Relaxed crystal structures

YbCuSb2 (P4/nmm), relaxed in r2SCAN:
{"group": "P4/nmm", "origin": 2, "cell": {"a": 4.324, "c": 9.747}, "sites": [["Yb", "2c", 0.25, 0.25, 0.2443], ["Cu", "2a", 0.75, 0.25, 0], ["Sb", "2b", 0.75, 0.25, 0.5], ["Sb", "2c", 0.25, 0.25, 0.8475]]}

LaAgSb2 (P4/nmm), relaxed in PBE:
{"group": "P4/nmm", "origin": 2, "cell": {"a": 4.435, "c": 10.944}, "sites": [["La", "2c", 0.25, 0.25, 0.2601], ["Ag", "2a", 0.75, 0.25, 0], ["Sb", "2b", 0.75, 0.25, 0.5], ["Sb", "2c", 0.25, 0.25, 0.8293]]}

LaAgBi2 (P4/nmm), relaxed in r2SCAN:
{"group": "P4/nmm", "origin": 2, "cell": {"a": 4.56, "c": 11.029}, "sites": [["La", "2c", 0.25, 0.25, 0.2541], ["Ag", "2a", 0.75, 0.25, 0], ["Bi", "2b", 0.75, 0.25, 0.5], ["Bi", "2c", 0.25, 0.25, 0.8272]]}

AcAgBi2 (P4/nmm), relaxed in r2SCAN:
{"group": "P4/nmm", "origin": 2, "cell": {"a": 4.648, "c": 11.336}, "sites": [["Ac", "2c", 0.25, 0.25, 0.2529], ["Ag", "2a", 0.75, 0.25, 0], ["Bi", "2b", 0.75, 0.25, 0.5], ["Bi", "2c", 0.25, 0.25, 0.836]]}

LuAgBi2 (P4/nmm), relaxed in r2SCAN:
{"group": "P4/nmm", "origin": 2, "cell": {"a": 4.447, "c": 10.386}, "sites": [["Lu", "2c", 0.25, 0.25, 0.2568], ["Ag", "2a", 0.75, 0.25, 0], ["Bi", "2b", 0.75, 0.25, 0.5], ["Bi", "2c", 0.25, 0.25, 0.8091]]}

AcAgBi2 (I4/mmm), relaxed in r2SCAN:
{"group": "I4/mmm", "cell": {"a": 4.649, "c": 22.654}, "sites": [["Ac", "4e", 0, 0, 0.1228], ["Ag", "4d", 0, 0.5, 0.25], ["Bi", "4c", 0, 0.5, 0], ["Bi", "4e", 0, 0, 0.3318]]}
